Relaxed structures from a DFT study of these cases:
- the reaction O-H* + Hf(NMe2)4 → O-Hf(NMe2)3* + HNMe2 (Hf(NMe2)4 = tetrakis(dimethylamido)hafnium) at a full inhibitor layer of butylphosphonic acid (bound by BuPO3H2 + OH* → PC4H10O3* + H2O; 5.4 per nm²), less one molecule per cell, on amorphous Al2O3 with 7.2 OH per nm²
- tetrakis(dimethylamido)hafnium adsorbed on a full inhibitor layer of butylphosphonic acid (bound by BuPO3H2 + OH* → PC4H10O3* + H2O; 5.4 per nm²), less one molecule per cell, on amorphous Al2O3 with 7.2 OH per nm²
- the reaction [C4H9O3P]H* + Hf(NMe2)4 → [C4H9O3P]Hf(NMe2)3* + HNMe2 (Hf(NMe2)4 = tetrakis(dimethylamido)hafnium) at a full inhibitor layer of butylphosphonic acid (bound by BuPO3H2 + OH* → PC4H10O3* + H2O; 5.4 per nm²), less one molecule per cell, on amorphous Al2O3 with 7.2 OH per nm²
- the reaction O-H* + Hf(NMe2)4 → O-Hf(NMe2)3* + HNMe2 (Hf(NMe2)4 = tetrakis(dimethylamido)hafnium) at a full inhibitor layer of butylphosphonic acid (bound by BuPO3H2 + OH* → PC4H10O3* + H2O; 5.4 per nm²) on amorphous Al2O3 with 7.2 OH per nm²
- the reaction [C4H9O3P]H* + Hf(NMe2)4 → [C4H9O3P]Hf(NMe2)3* + HNMe2 (Hf(NMe2)4 = tetrakis(dimethylamido)hafnium) at a full inhibitor layer of butylphosphonic acid (bound by BuPO3H2 + OH* → PC4H10O3* + H2O; 5.4 per nm²) on amorphous Al2O3 with 7.2 OH per nm²
- tetrakis(dimethylamido)hafnium adsorbed on a full inhibitor layer of butylphosphonic acid (bound by BuPO3H2 + OH* → PC4H10O3* + H2O; 5.4 per nm²) on amorphous Al2O3 with 7.2 OH per nm²

They can include metastable forms and reference structures, such as a clean host or a free molecule. Learned potentials proposed many of the starting structures, and made any amorphous part.

A slab (Al36C32H92HfN4O73P6), relaxed in r2SCAN+rVV10 with the first 52 atoms held:
244
Lattice="10.3634 0 0 -0.0736 10.699 0 0 0 37.5" pbc="T T F"
H 0.559 4.656 6
H 9.607 0.713 6.199
H 5.632 10.403 6.731
O 0.467 5.129 6.829
O 9.748 10.666 6.761
H 9.216 6.821 7.071
O 5.081 10.394 7.52
H 5.85 3.325 7.611
H 1.074 0.032 7.696
O 8.667 6.339 7.703
O 9.895 2.857 7.856
O 7.309 9.059 7.923
O 7.394 1.112 8.008
O 5.21 2.731 8.013
O 2.407 3.369 8.13
Al 9.449 4.684 8.081
Al 1.776 5.05 8.104
O 2.843 6.349 8.106
Al 8.641 10.293 8.097
O 1.708 0.529 8.281
Al 1.059 2.227 8.485
Al 5.694 1.061 8.626
O 7.882 4.029 8.639
O 9.609 8.793 8.656
Al 8.473 2.212 8.85
Al 5.698 9.097 8.78
Al 8.071 7.672 8.858
O 3.776 9.044 9.201
Al 3.864 3.176 9.336
O 0.419 4.942 9.326
O 9.387 0.712 9.424
Al 3.141 7.388 9.432
O 4.031 1.361 9.509
O 6.329 7.542 9.528
Al 2.936 10.63 9.5
O 5.972 10.427 9.972
Al 6.879 4.149 10.114
O 0.801 2.328 10.245
O 5.134 4.168 10.174
Al 10.305 8.272 10.16
O 1.593 7.613 10.329
O 9.011 7.104 10.36
O 7.605 2.534 10.503
O 2.728 4.054 10.619
Al 0.226 0.58 10.739
O 4.096 6.629 10.674
Al 0.954 4.024 10.782
O 1.936 10.629 10.955
O 7.274 5.504 11.122
Al 5.875 6.843 11.183
O 9.971 9.604 11.252
Al 4.009 4.947 11.604
Al 8.901 5.941 11.7
Al 5.878 10.211 11.691
O 10.037 4.531 11.93
Al 8.235 1.936 12.05
Al 1.992 7.284 12.101
O 6.257 8.473 12.152
O 9.889 1.355 12.255
O 4.416 0.152 12.354
O 7.18 0.533 12.509
O 4.609 3.431 12.631
O 2.461 5.627 12.594
O 5.237 5.892 12.645
Al 2.544 10.349 12.644
O 0.304 7.47 12.677
Al 10.083 9.164 12.91
Al 4.166 1.796 13.119
O 2.78 8.557 13.096
O 7.758 3.227 13.207
O 2.483 1.452 13.311
O 8.592 6.001 13.447
O 0.897 10.282 13.466
Al 6.068 3.525 13.714
Al 0.738 1.336 13.793
Al 9.451 4.38 13.827
Al 6.996 8.46 13.791
O 8.717 8.65 13.847
Al 6.892 0.733 14.274
O 5.546 1.859 14.282
Al 2.105 5.365 14.312
Al 4.994 6.097 14.344
O 10.298 2.815 14.35
Al 9.767 7.033 14.418
O 0.408 5.498 14.585
O 6.23 9.823 14.662
O 6.161 7.311 14.82
O 3.346 6.603 14.872
O 5.755 4.647 15.01
Al 2.614 8.267 15.047
O 8.332 1.004 15.129
O 2.773 3.962 15.12
O 0.819 8.13 15.128
O 3.517 9.925 15.293
O 8.564 4.146 15.548
Al 9.07 2.475 15.615
H 2.877 10.601 15.607
O 1.108 0.768 15.68
H 6.581 6.904 15.682
O 8.952 7.255 16.049
H 0.504 8.36 16.015
Al 5.168 9.787 16.055
H 8.908 10.416 16.207
H 8.951 4.608 16.363
P 3.076 3.789 16.621
O 3.188 2.247 16.826
O 6.912 6.118 16.822
O 6.629 2.713 16.854
Al 6.128 4.471 16.86
O 9.568 10.209 16.922
O 5.905 0.363 16.997
P 0.298 0.728 16.96
O 2.593 8.16 16.968
O 9.87 2.038 17.138
O 4.356 4.444 17.089
O 5.043 8.46 17.169
P 8.366 6.542 17.274
H 0.815 4.089 17.357
H 1.794 5.549 17.49
H 3.844 2.084 17.615
C 1.794 4.464 17.65
O 9.16 5.354 17.722
P 6.155 1.625 17.84
P 3.761 8.038 17.964
H 7.869 8.691 18.208
H 2.166 0.984 18.324
H 1.437 10.053 18.34
C 1.247 0.408 18.415
H 8.223 0.738 18.595
O 4.873 1.954 18.598
O 3.901 6.673 18.575
C 8.13 7.711 18.617
O 6.498 4.453 18.692
H 3.695 10.22 18.944
C 7.417 1.301 19.066
C 2.117 4.147 19.114
H 10.129 8.377 19.117
H 7.247 7.347 19.156
H 7.833 2.282 19.314
H 1.963 3.079 19.291
H 3.174 4.347 19.299
C 3.531 9.204 19.316
H 4.686 6.33 19.534
H 0.028 1.699 19.643
C 9.328 7.774 19.563
H 2.476 9.126 19.583
C 0.54 0.735 19.735
H 9.737 6.768 19.675
H 5.031 2.857 19.898
H 1.413 6.01 19.878
H 10.054 10.687 19.928
H 0.242 4.708 20.014
P 6.123 4.688 20.128
C 1.306 4.948 20.121
H 6.815 10.203 20.133
C 6.874 0.583 20.308
O 5.363 5.996 20.367
H 5.309 8.465 20.357
H 5.827 0.849 20.465
C 4.355 8.948 20.587
H 2.275 1.557 20.693
O 5.273 3.473 20.657
H 8.181 5.601 20.826
H 8.621 9.352 20.841
C 1.506 0.809 20.916
H 8.185 3.854 20.89
C 8.955 8.318 20.935
H 4.602 9.913 21.034
H 1.968 10.562 21.031
C 7.592 4.737 21.146
H 3.261 7.19 21.21
H 8.089 7.76 21.313
H 8.711 0.801 21.414
C 1.792 4.695 21.542
C 7.64 0.923 21.58
C 3.607 8.135 21.636
H 0.578 8.849 21.608
H 2.837 4.997 21.652
H 7.483 1.984 21.803
H 1.736 3.636 21.801
C 10.1 8.234 21.932
H 2.708 8.69 21.929
H 0.104 7.208 22.02
H 0.185 2.045 22.116
C 0.812 1.155 22.226
H 1.202 5.243 22.28
H 3.825 1.771 22.449
H 0.166 0.338 22.557
C 7.306 4.778 22.646
H 5.302 7.231 22.612
H 7.321 9.726 22.617
C 7.203 0.09 22.777
H 6.619 3.966 22.91
H 6.786 5.709 22.895
C 4.462 7.88 22.865
H 9.8 8.573 22.926
H 6.133 0.203 22.956
H 1.533 1.36 23.02
H 9.089 3.728 23.238
H 9.258 5.472 23.233
H 3.93 3.339 23.258
H 4.865 8.814 23.263
C 4.126 2.273 23.382
H 5.215 2.136 23.474
C 8.569 4.66 23.49
H 7.727 0.395 23.687
H 3.889 7.402 23.661
H 3.073 10.483 23.783
H 2.149 6.099 24.342
N 3.416 1.751 24.526
C 3.552 0.315 24.659
H 4.615 5.508 24.685
H 4.602 0.005 24.775
C 8.261 4.694 24.98
H 0.203 0.894 25.067
H 7.566 3.894 25.252
H 7.797 5.643 25.263
H 0.968 5.31 25.395
C 1.983 5.712 25.359
H 2.936 10.648 25.54
H 9.22 1.897 25.627
H 9.164 4.566 25.577
N 2.945 4.691 25.706
C 4.306 5.19 25.691
C 10.139 1.382 25.945
H 5.008 4.416 26.018
H 2.034 6.572 26.046
Hf 2.679 2.726 26.142
H 5.572 2.056 26.366
H 4.436 6.051 26.365
N 0.727 2.301 26.524
H 9.84 0.599 26.659
C 5.337 1.946 27.43
H 9.652 3.514 27.507
H 5.648 0.933 27.729
N 3.925 2.163 27.67
C 0.213 2.955 27.712
H 5.968 2.657 27.988
H 0.941 3.68 28.104
H -0.006 2.241 28.521
C 3.588 1.949 29.059
H 2.517 2.081 29.227
H 3.85 0.932 29.388
H 4.118 2.648 29.725

A slab (Al36C32H92HfN4O73P6), relaxed in r2SCAN+rVV10 with the first 52 atoms held:
244
Lattice="10.3634 0 0 -0.0736 10.699 0 0 0 37.5" pbc="T T F"
H 0.559 4.656 6
H 9.607 0.713 6.199
H 5.632 10.403 6.731
O 0.467 5.129 6.829
O 9.748 10.666 6.761
H 9.216 6.821 7.071
O 5.081 10.394 7.52
H 5.85 3.325 7.611
H 1.074 0.032 7.696
O 8.667 6.339 7.703
O 9.895 2.857 7.856
O 7.309 9.059 7.923
O 7.394 1.112 8.008
O 5.21 2.731 8.013
O 2.407 3.369 8.13
Al 9.449 4.684 8.081
Al 1.776 5.05 8.104
O 2.843 6.349 8.106
Al 8.641 10.293 8.097
O 1.708 0.529 8.281
Al 1.059 2.227 8.485
Al 5.694 1.061 8.626
O 7.882 4.029 8.639
O 9.609 8.793 8.656
Al 8.473 2.212 8.85
Al 5.698 9.097 8.78
Al 8.071 7.672 8.858
O 3.776 9.044 9.201
Al 3.864 3.176 9.336
O 0.419 4.942 9.326
O 9.387 0.712 9.424
Al 3.141 7.388 9.432
O 4.031 1.361 9.509
O 6.329 7.542 9.528
Al 2.936 10.63 9.5
O 5.972 10.427 9.972
Al 6.879 4.149 10.114
O 0.801 2.328 10.245
O 5.134 4.168 10.174
Al 10.305 8.272 10.16
O 1.593 7.613 10.329
O 9.011 7.104 10.36
O 7.605 2.534 10.503
O 2.728 4.054 10.619
Al 0.226 0.58 10.739
O 4.096 6.629 10.674
Al 0.954 4.024 10.782
O 1.936 10.629 10.955
O 7.274 5.504 11.122
Al 5.875 6.843 11.183
O 9.971 9.604 11.252
Al 4.009 4.947 11.604
Al 8.902 5.942 11.702
Al 5.876 10.212 11.691
O 10.037 4.53 11.931
Al 8.234 1.937 12.05
Al 1.989 7.284 12.099
O 6.255 8.473 12.151
O 9.889 1.355 12.255
O 4.414 0.153 12.352
O 7.18 0.533 12.507
O 4.609 3.43 12.63
O 2.458 5.628 12.589
O 5.235 5.892 12.645
Al 2.542 10.35 12.645
O 0.301 7.467 12.675
Al 10.081 9.161 12.91
Al 4.163 1.797 13.12
O 2.777 8.557 13.094
O 7.757 3.226 13.209
O 2.48 1.45 13.314
O 8.591 5.999 13.449
O 0.895 10.281 13.467
Al 6.066 3.524 13.717
Al 0.734 1.333 13.796
Al 9.451 4.379 13.828
Al 6.995 8.458 13.788
O 8.716 8.646 13.85
Al 6.892 0.733 14.271
O 5.544 1.858 14.284
Al 2.103 5.365 14.304
Al 4.99 6.097 14.343
O 10.298 2.813 14.353
Al 9.762 7.031 14.425
O 0.408 5.497 14.585
O 6.227 9.822 14.654
O 6.163 7.307 14.816
O 3.341 6.603 14.869
O 5.747 4.645 15.012
Al 2.609 8.27 15.041
O 8.33 1.004 15.13
O 2.783 3.952 15.087
O 0.812 8.129 15.126
O 3.514 9.933 15.283
O 8.564 4.146 15.547
Al 9.067 2.474 15.616
H 2.874 10.604 15.607
O 1.088 0.761 15.691
H 6.58 6.9 15.677
H 0.504 8.359 16.015
Al 5.165 9.791 16.045
O 8.948 7.249 16.063
H 8.898 10.406 16.226
H 8.942 4.607 16.365
P 3.065 3.773 16.593
O 3.181 2.233 16.8
O 6.904 6.108 16.822
O 6.624 2.72 16.859
Al 6.107 4.472 16.869
O 9.553 10.209 16.946
O 5.919 0.36 16.987
P 0.283 0.729 16.975
O 2.585 8.173 16.954
O 9.856 2.041 17.147
O 4.335 4.432 17.083
O 5.038 8.454 17.146
H 0.79 4.083 17.276
P 8.353 6.537 17.286
H 1.774 5.538 17.422
H 3.837 2.07 17.59
C 1.763 4.455 17.589
O 9.143 5.349 17.739
P 6.153 1.622 17.835
P 3.757 8.038 17.946
H 7.852 8.689 18.216
H 2.156 0.994 18.33
H 1.432 10.063 18.346
C 1.238 0.416 18.429
H 8.208 0.715 18.602
O 4.861 1.937 18.583
O 3.887 6.673 18.553
C 8.083 7.702 18.629
O 6.452 4.461 18.711
H 3.722 10.227 18.913
C 7.42 1.311 19.062
C 2.05 4.152 19.061
H 7.172 7.346 19.123
H 10.072 8.323 19.223
H 7.859 2.29 19.276
H 1.867 3.09 19.255
H 3.107 4.331 19.265
C 3.54 9.216 19.289
H 2.481 9.156 19.547
H 4.648 6.312 19.552
C 9.231 7.749 19.634
H 0.026 1.688 19.689
C 0.552 0.73 19.764
H 1.358 6.045 19.755
H 9.607 6.736 19.785
H 4.982 2.836 19.881
H 0.174 4.761 19.928
C 1.239 4.993 20.034
H 10.08 10.67 19.968
P 6.059 4.669 20.147
H 6.729 10.269 20.172
C 6.871 0.649 20.331
O 5.287 5.971 20.392
H 5.296 8.466 20.356
H 5.852 0.988 20.517
C 4.339 8.949 20.572
H 2.313 1.55 20.685
O 5.207 3.446 20.651
H 8.212 3.977 20.782
H 8.478 9.364 20.832
C 1.548 0.801 20.923
H 7.992 5.694 21.002
C 8.802 8.332 20.974
H 4.578 9.91 21.035
H 2.01 10.553 21.015
H 3.237 7.18 21.125
C 7.519 4.725 21.18
H 7.914 7.795 21.332
H 8.713 0.576 21.46
C 1.724 4.785 21.46
H 2.788 5.023 21.534
C 7.693 0.944 21.578
C 3.561 8.117 21.582
H 7.778 2.027 21.695
H 0.41 8.847 21.709
H 1.607 3.746 21.777
H 2.646 8.659 21.851
C 9.899 8.273 22.024
H 0.285 2.037 22.19
H 1.187 5.412 22.177
H 10.232 7.244 22.184
C 0.9 1.136 22.26
H 0.257 0.326 22.608
H 5.27 7.278 22.604
C 7.286 4.497 22.672
H 6.884 9.956 22.72
C 7.065 0.34 22.825
H 6.843 3.507 22.825
C 4.365 7.84 22.839
H 6.066 0.753 22.998
H 1.658 1.31 23.027
H 9.362 4.016 22.961
H 9.563 8.671 22.985
H 6.549 5.21 23.058
H 4.661 8.77 23.335
H 4.477 3.758 23.362
H 8.936 5.644 23.439
C 8.585 4.605 23.464
H 3.779 7.264 23.558
H 7.666 0.532 23.717
H 3.382 5.096 23.717
C 3.816 4.184 24.131
H 2.992 3.467 24.283
H 1.703 8.392 24.393
H 7.122 6.699 24.528
H 7.037 8.464 24.451
H 0.927 6.062 24.729
H 8.209 3.067 24.938
C 8.442 4.135 24.905
C 7.03 7.6 25.132
H 5.755 2.747 25.26
N 4.52 4.459 25.37
H 7.632 4.661 25.417
C 2.092 8.364 25.424
H 9.362 4.293 25.47
H 2.948 9.041 25.468
C 1.353 6.112 25.745
N 2.474 7.026 25.813
H 7.933 7.681 25.761
C 5.051 3.241 25.945
N 5.827 7.56 25.925
H 1.66 5.094 26.014
H 5.536 9.664 26.011
H 1.305 8.77 26.078
H 4.252 2.514 26.164
Hf 4.307 6.263 26.301
H 0.538 6.404 26.426
C 5.643 8.79 26.674
H 5.578 3.449 26.878
H 4.738 8.742 27.297
H 6.485 8.99 27.353
N 4.395 5.867 28.296
H 2.339 5.488 28.51
H 6.458 6.216 28.453
C 3.253 5.514 29.11
C 5.612 5.921 29.078
H 5.85 4.945 29.527
H 3.376 4.524 29.575
H 3.092 6.237 29.924
H 5.535 6.645 29.903

A slab (Al36C32H92HfN4O73P6), relaxed in r2SCAN+rVV10 with the first 52 atoms held:
244
Lattice="10.3634 0 0 -0.0736 10.699 0 0 0 37.5" pbc="T T F"
H 0.559 4.656 6
H 9.607 0.713 6.199
H 5.632 10.403 6.731
O 0.467 5.129 6.829
O 9.748 10.666 6.761
H 9.216 6.821 7.071
O 5.081 10.394 7.52
H 5.85 3.325 7.611
H 1.074 0.032 7.696
O 8.667 6.339 7.703
O 9.895 2.857 7.856
O 7.309 9.059 7.923
O 7.394 1.112 8.008
O 5.21 2.731 8.013
O 2.407 3.369 8.13
Al 9.449 4.684 8.081
Al 1.776 5.05 8.104
O 2.843 6.349 8.106
Al 8.641 10.293 8.097
O 1.708 0.529 8.281
Al 1.059 2.227 8.485
Al 5.694 1.061 8.626
O 7.882 4.029 8.639
O 9.609 8.793 8.656
Al 8.473 2.212 8.85
Al 5.698 9.097 8.78
Al 8.071 7.672 8.858
O 3.776 9.044 9.201
Al 3.864 3.176 9.336
O 0.419 4.942 9.326
O 9.387 0.712 9.424
Al 3.141 7.388 9.432
O 4.031 1.361 9.509
O 6.329 7.542 9.528
Al 2.936 10.63 9.5
O 5.972 10.427 9.972
Al 6.879 4.149 10.114
O 0.801 2.328 10.245
O 5.134 4.168 10.174
Al 10.305 8.272 10.16
O 1.593 7.613 10.329
O 9.011 7.104 10.36
O 7.605 2.534 10.503
O 2.728 4.054 10.619
Al 0.226 0.58 10.739
O 4.096 6.629 10.674
Al 0.954 4.024 10.782
O 1.936 10.629 10.955
O 7.274 5.504 11.122
Al 5.875 6.843 11.183
O 9.971 9.604 11.252
Al 4.009 4.947 11.604
Al 8.902 5.942 11.702
Al 5.877 10.212 11.691
O 10.036 4.53 11.931
Al 8.235 1.937 12.05
Al 1.989 7.284 12.099
O 6.254 8.472 12.152
O 9.889 1.356 12.255
O 4.414 0.153 12.352
O 7.18 0.533 12.508
O 4.61 3.43 12.63
O 2.458 5.629 12.589
O 5.235 5.892 12.645
Al 2.543 10.349 12.645
O 0.3 7.467 12.675
Al 10.082 9.16 12.911
Al 4.164 1.797 13.121
O 2.777 8.557 13.094
O 7.758 3.227 13.208
O 2.48 1.45 13.314
O 8.59 5.999 13.449
O 0.895 10.28 13.467
Al 6.067 3.524 13.716
Al 0.735 1.333 13.795
Al 9.45 4.378 13.828
Al 6.995 8.457 13.789
O 8.716 8.646 13.85
Al 6.892 0.732 14.273
O 5.545 1.858 14.283
Al 2.102 5.365 14.304
Al 4.989 6.096 14.343
O 10.298 2.813 14.353
Al 9.761 7.031 14.425
O 0.408 5.496 14.585
O 6.228 9.822 14.655
O 6.162 7.307 14.816
O 3.341 6.604 14.869
O 5.747 4.645 15.011
Al 2.608 8.27 15.04
O 8.33 1.003 15.131
O 2.784 3.952 15.085
O 0.811 8.129 15.125
O 3.515 9.931 15.283
O 8.563 4.144 15.548
Al 9.069 2.473 15.617
H 2.877 10.603 15.606
O 1.09 0.762 15.69
H 6.579 6.899 15.678
H 0.503 8.359 16.014
Al 5.166 9.789 16.047
O 8.948 7.248 16.062
H 8.901 10.406 16.227
H 8.941 4.606 16.366
P 3.066 3.774 16.59
O 3.185 2.234 16.797
O 6.903 6.109 16.82
O 6.62 2.719 16.859
Al 6.106 4.472 16.868
O 9.558 10.208 16.946
O 5.917 0.359 16.989
P 0.286 0.729 16.974
O 2.584 8.176 16.955
O 9.858 2.04 17.147
O 4.334 4.435 17.081
O 5.037 8.453 17.149
H 0.79 4.079 17.272
P 8.353 6.536 17.284
H 1.77 5.536 17.419
H 3.837 2.072 17.589
C 1.762 4.453 17.585
O 9.142 5.347 17.738
P 6.151 1.621 17.836
P 3.754 8.039 17.947
H 7.852 8.687 18.215
H 2.161 0.998 18.324
H 1.442 10.065 18.343
C 1.246 0.418 18.426
H 8.208 0.717 18.6
O 4.86 1.936 18.585
O 3.879 6.672 18.552
C 8.086 7.702 18.627
O 6.449 4.462 18.709
H 3.722 10.225 18.92
C 7.42 1.313 19.061
C 2.048 4.149 19.057
H 7.179 7.345 19.127
H 10.079 8.322 19.205
H 7.859 2.293 19.272
H 1.863 3.088 19.25
H 3.106 4.326 19.261
C 3.54 9.214 19.294
H 4.636 6.312 19.546
C 9.24 7.752 19.625
H 2.483 9.153 19.556
H 0.032 1.687 19.688
C 0.562 0.731 19.762
H 1.358 6.043 19.75
H 9.615 6.738 19.778
H 4.984 2.835 19.884
H 0.174 4.76 19.927
C 1.239 4.991 20.031
H 10.094 10.669 19.969
P 6.055 4.672 20.145
H 6.734 10.272 20.176
C 6.88 0.652 20.333
O 5.278 5.97 20.388
H 5.299 8.456 20.352
H 5.864 0.995 20.53
C 4.346 8.944 20.573
H 2.32 1.561 20.68
O 5.209 3.446 20.653
H 8.212 3.988 20.775
H 8.497 9.373 20.82
C 1.56 0.808 20.92
H 7.987 5.706 20.99
C 8.82 8.342 20.964
H 4.593 9.904 21.033
H 2.027 10.563 21.012
H 3.236 7.183 21.136
C 7.517 4.736 21.173
H 7.935 7.806 21.33
H 8.739 0.591 21.431
C 1.726 4.785 21.457
H 2.79 5.022 21.529
C 7.718 0.947 21.569
C 3.569 8.118 21.59
H 7.796 2.031 21.69
H 0.434 8.856 21.683
H 1.609 3.747 21.776
H 2.66 8.666 21.865
C 9.924 8.286 22.008
H 0.292 2.038 22.188
H 1.19 5.414 22.172
H 10.255 7.257 22.173
C 0.912 1.141 22.258
H 0.274 0.327 22.606
H 5.28 7.267 22.601
C 7.291 4.511 22.667
H 6.953 9.947 22.723
C 7.123 0.333 22.827
H 6.851 3.52 22.822
C 4.38 7.835 22.843
H 9.374 4.051 22.926
H 6.124 0.734 23.023
H 1.671 1.319 23.023
H 9.595 8.691 22.968
H 6.556 5.225 23.055
H 4.684 8.762 23.338
H 4.457 3.796 23.429
C 8.596 4.621 23.449
H 8.934 5.665 23.44
H 3.795 7.261 23.564
H 7.743 0.532 23.703
H 3.285 5.076 23.745
C 3.759 4.195 24.179
H 2.973 3.436 24.326
H 1.67 8.432 24.257
H 0.87 6.091 24.646
H 6.955 8.443 24.581
H 6.963 6.675 24.66
H 8.237 3.054 24.896
C 8.478 4.12 24.881
C 6.907 7.58 25.263
C 1.996 8.439 25.309
H 5.757 2.887 25.363
H 9.41 4.26 25.431
N 4.423 4.525 25.424
H 7.685 4.643 25.421
H 2.849 9.117 25.385
C 1.243 6.192 25.678
N 2.354 7.117 25.765
H 7.807 7.623 25.898
H 1.171 8.864 25.901
C 5.014 3.35 26.029
H 1.543 5.189 26.009
N 5.695 7.588 26.043
H 5.514 9.698 26.175
H 4.256 2.584 26.253
H 0.393 6.504 26.304
Hf 4.136 6.32 26.352
C 5.556 8.805 26.818
H 5.518 3.603 26.965
H 4.633 8.788 27.414
H 6.387 8.944 27.526
N 4.092 5.971 28.358
H 6.187 5.988 28.515
H 2.004 5.944 28.572
C 5.302 5.868 29.146
C 2.908 5.848 29.178
H 5.378 4.894 29.65
H 2.868 4.877 29.693
H 5.346 6.642 29.928
H 2.869 6.627 29.956

A slab (Al36C24H68O73P6), relaxed in r2SCAN+rVV10 with the first 52 atoms held:
207
Lattice="10.3634 0 0 -0.0736 10.699 0 0 0 32.5" pbc="T T F"
H 0.559 4.656 6
H 9.607 0.713 6.199
H 5.632 10.403 6.731
O 0.467 5.129 6.829
O 9.748 10.666 6.761
H 9.216 6.821 7.071
O 5.081 10.394 7.52
H 5.85 3.325 7.611
H 1.074 0.032 7.696
O 8.667 6.339 7.703
O 9.895 2.857 7.856
O 7.309 9.059 7.923
O 7.394 1.112 8.008
O 5.21 2.731 8.013
O 2.407 3.369 8.13
Al 9.449 4.684 8.081
Al 1.776 5.05 8.104
O 2.843 6.349 8.106
Al 8.641 10.293 8.097
O 1.708 0.529 8.281
Al 1.059 2.227 8.485
Al 5.694 1.061 8.626
O 7.882 4.029 8.639
O 9.609 8.793 8.656
Al 8.473 2.212 8.85
Al 5.698 9.097 8.78
Al 8.071 7.672 8.858
O 3.776 9.044 9.201
Al 3.864 3.176 9.336
O 0.419 4.942 9.326
O 9.387 0.712 9.424
Al 3.141 7.388 9.432
O 4.031 1.361 9.509
O 6.329 7.542 9.528
Al 2.936 10.63 9.5
O 5.972 10.427 9.972
Al 6.879 4.149 10.114
O 0.801 2.328 10.245
O 5.134 4.168 10.174
Al 10.305 8.272 10.16
O 1.593 7.613 10.329
O 9.011 7.104 10.36
O 7.605 2.534 10.503
O 2.728 4.054 10.619
Al 0.226 0.58 10.739
O 4.096 6.629 10.674
Al 0.954 4.024 10.781
O 1.936 10.629 10.955
O 7.274 5.504 11.122
Al 5.875 6.843 11.183
O 9.971 9.604 11.252
Al 4.009 4.947 11.604
Al 8.902 5.947 11.706
Al 5.876 10.213 11.694
O 10.037 4.532 11.932
Al 8.224 1.939 12.056
Al 1.974 7.275 12.089
O 9.883 1.361 12.249
O 6.247 8.47 12.161
O 4.413 0.16 12.349
O 7.173 0.537 12.512
O 4.622 3.437 12.636
O 2.457 5.625 12.579
Al 2.544 10.358 12.636
O 5.237 5.902 12.66
O 0.282 7.459 12.659
Al 10.065 9.156 12.913
Al 4.167 1.804 13.119
O 2.768 8.555 13.07
O 7.752 3.229 13.219
O 2.478 1.458 13.294
O 0.892 10.279 13.447
O 8.589 5.99 13.457
Al 6.065 3.537 13.747
Al 0.729 1.332 13.767
Al 9.465 4.374 13.825
Al 6.963 8.462 13.812
O 8.691 8.639 13.855
Al 6.901 0.734 14.285
O 5.545 1.862 14.297
O 10.326 2.816 14.349
Al 2.122 5.347 14.294
Al 4.984 6.106 14.359
Al 9.757 7.021 14.425
O 0.429 5.498 14.574
O 6.17 9.834 14.636
O 3.328 6.613 14.854
O 6.128 7.333 14.884
O 2.867 3.929 15.032
Al 2.586 8.287 14.966
O 8.384 0.985 15.072
O 5.724 4.658 15.052
O 0.787 8.152 15.079
O 3.464 9.982 15.229
O 8.607 4.139 15.53
H 2.784 10.624 15.545
Al 9.081 2.458 15.604
O 1.11 0.747 15.653
H 6.581 6.89 15.712
H 0.48 8.415 15.959
Al 5.106 9.972 16.033
O 8.972 7.232 16.081
H 8.949 10.329 16.229
H 8.964 4.593 16.357
P 3.08 3.66 16.538
O 3.247 2.114 16.692
O 6.154 0.46 16.831
H 0.788 3.949 16.771
O 6.934 6.09 16.841
P 0.324 0.693 16.948
O 6.731 2.8 16.891
Al 6.08 4.489 16.929
O 2.538 8.18 16.877
O 9.621 10.15 16.933
O 9.868 1.982 17.131
O 4.311 4.279 17.15
H 1.67 5.378 17.22
P 8.387 6.508 17.302
C 1.637 4.29 17.359
O 4.842 8.969 17.416
H 3.921 1.959 17.47
O 9.181 5.319 17.743
P 6.27 1.644 17.811
P 3.683 8.056 17.877
O 4.234 6.64 17.959
H 2.219 1.044 18.235
H 1.633 10.072 18.218
H 7.889 8.647 18.266
C 1.355 0.396 18.358
O 4.931 1.834 18.51
H 8.201 0.562 18.686
C 8.107 7.651 18.662
C 1.452 3.951 18.842
O 6.393 4.463 18.777
H 8.144 2.275 19.042
H 0.41 3.652 18.981
H 4.597 6.379 18.968
C 7.547 1.358 19.051
H 2.077 3.099 19.129
H 7.188 7.289 19.137
H 10.104 8.212 19.281
H 1.19 5.984 19.41
C 3.174 8.452 19.554
H 2.299 9.095 19.568
C 0.717 0.626 19.73
H 0.079 1.511 19.688
H 2.821 5.37 19.669
C 9.236 7.677 19.688
H 4.752 2.899 19.752
C 1.765 5.12 19.76
H 9.57 6.652 19.874
H 2.845 7.49 19.957
H -0.008 10.482 19.982
P 5.748 4.762 20.116
O 5.029 6.093 20.172
H 5.247 8.583 20.181
H 4.368 10.1 20.274
C 4.281 9.021 20.446
H 6.668 0.052 20.545
C 7.061 1.07 20.476
H 2.452 1.629 20.504
O 4.737 3.595 20.468
H 6.231 1.731 20.732
C 1.774 0.829 20.818
H 8.427 9.32 20.814
H 2.321 10.635 20.899
H 7.837 5.384 20.969
C 8.796 8.307 21.002
C 1.447 4.83 21.217
H 8.68 2.225 21.284
H 8.95 0.513 21.362
H 0.386 4.592 21.354
C 7.02 4.775 21.375
H 7.935 7.747 21.388
C 8.18 1.273 21.496
H 7.409 3.76 21.479
H 2.036 3.985 21.579
H 0.414 8.879 21.677
H 1.683 5.687 21.853
C 3.995 8.719 21.913
H 3.996 7.631 22.036
C 9.905 8.329 22.042
C 1.204 1.165 22.188
H 0.592 2.068 22.152
H 2.986 9.06 22.174
H 10.239 7.314 22.272
H 0.582 0.356 22.576
H 6.151 6.329 22.58
H 6.021 9.026 22.606
C 6.56 5.323 22.723
C 5.007 9.359 22.848
H 4.988 10.448 22.759
H 2.009 1.339 22.905
C 7.706 1.255 22.942
H 9.581 8.796 22.975
H 6.906 1.983 23.106
H 5.738 4.711 23.112
H 7.318 0.274 23.22
H 8.527 5.941 23.316
H 8.525 1.495 23.624
C 7.693 5.37 23.74
H 8.073 4.355 23.906
H 4.812 9.104 23.892
H 6.918 7.017 24.912
C 7.264 5.991 25.061
H 6.442 5.428 25.51
H 8.084 6.016 25.781
